Relaxed surfaces of LuBO3 (R-3c)

Miller indices refer to the conventional cell with roughly a = 4.9 Å, c = 16.2 Å. A slab's termination, or an adsorbate's site, needn't be the most stable one. Unless it was free, the lattice is the bulk crystal's, which may come from another functional.

A (10-17) slab (24 B, 24 Lu and 72 O atoms), relaxed in r2SCAN:
120
Lattice="9.8294 0 0 -2.4573 11.2973 0 0 0 27.5361" pbc="T T F"
O 5.835 0.641 7.743
O 3.486 0.901 7.771
O 1.025 1.109 7.758
B 4.772 1.334 8.097
O 8.505 1.44 8.136
B -0.072 1.843 8.185
Lu 2.454 2.63 8.525
O 5.965 8.968 8.599
O 0.332 3.085 8.748
O 1.154 8.886 8.663
O 4.725 2.555 8.808
O -1.442 8.855 8.782
Lu -0.299 10.829 8.796
Lu 4.935 11.113 8.761
B 7.169 9.4 9.057
O 3.435 9.381 9.272
B 2.103 9.628 9.322
O 3.017 4.475 9.732
Lu -0.049 7.531 9.813
Lu 4.692 7.745 9.842
O 7.19 10.595 9.764
O 0.905 5.589 10.041
O 5.726 5.864 10.031
B 2.295 5.559 10.143
O 1.566 10.668 10.067
O 7.482 4.359 10.165
B 7.076 5.645 10.262
O 1.834 1.119 10.413
Lu 5.102 3.741 10.573
O 2.899 6.711 10.647
O 6.743 0.634 10.686
Lu -0.298 3.791 10.689
O 7.914 6.681 10.674
B 7.315 1.714 11.321
O 8.678 1.865 11.323
B 2.403 2.029 11.303
O 3.751 2.039 11.518
O 5.601 8.497 11.618
O 0.641 8.359 11.676
Lu 0.047 0.103 11.758
Lu 4.911 0.175 11.861
O 1.561 2.948 11.871
O 6.49 2.584 11.995
O -1.386 9.442 12.186
B -0.014 9.433 12.259
O 3.526 9.461 12.284
B 4.896 9.51 12.26
O 4.228 4.598 12.538
O -0.759 4.578 12.738
Lu 2.436 7.521 12.715
Lu 7.349 7.53 12.69
O 5.617 10.539 12.826
O 0.674 10.452 12.868
O 6.325 5.592 13.049
B 4.943 5.64 13.054
B -0.044 5.625 13.244
O 1.339 5.645 13.206
O 4.317 6.758 13.571
Lu 2.515 3.776 13.709
O 0.723 0.765 13.761
Lu 7.314 3.707 13.827
O -0.723 6.719 13.776
O 5.512 0.726 13.966
O 8.491 1.838 14.33
B 0.044 1.858 14.292
B 4.886 1.843 14.482
O 3.504 1.892 14.487
O 1.755 8.241 14.71
O 6.698 8.329 14.669
O 0.759 2.905 14.798
Lu 0.023 11.251 14.846
Lu 4.936 11.26 14.821
O 5.601 2.885 14.999
B 2.476 9.271 15.276
O 3.846 9.32 15.252
B 7.386 9.348 15.277
O -1.071 9.339 15.351
O 3.339 4.899 15.541
O 8.268 4.536 15.665
Lu 4.919 7.308 15.675
Lu -0.047 7.381 15.778
O 1.771 10.283 15.918
O 6.731 10.422 15.86
O 6.079 5.445 16.018
B 7.427 5.454 16.233
O 1.152 5.618 16.213
B 2.514 5.769 16.215
Lu 0.298 3.692 16.848
O 1.915 0.803 16.862
O 6.931 0.772 16.889
O 3.086 6.849 16.851
Lu 4.727 3.742 16.963
O 7.995 6.364 17.123
B 2.753 1.838 17.274
B 7.534 1.924 17.394
O 2.347 3.124 17.371
O 4.103 1.619 17.506
O 8.924 1.895 17.495
O 5.806 8.113 17.469
Lu 2.68 11.035 17.694
Lu -2.408 11.25 17.723
O 6.812 3.008 17.804
O 0.182 8.186 17.772
B 5.269 9.153 18.214
O 3.938 9.399 18.264
B 0.203 9.381 18.479
O 5.104 4.928 18.728
Lu 7.671 7.952 18.74
O -0.332 4.398 18.788
Lu 2.438 7.667 18.775
O -1.016 9.926 18.754
O 1.407 9.812 18.937
O 6.218 9.895 18.873
Lu 7.375 4.853 19.011
B 0.072 5.64 19.351
O 1.324 6.043 19.4
B 5.057 6.15 19.439
O -1.025 6.374 19.778
O 6.343 6.582 19.765
O 3.995 6.842 19.793
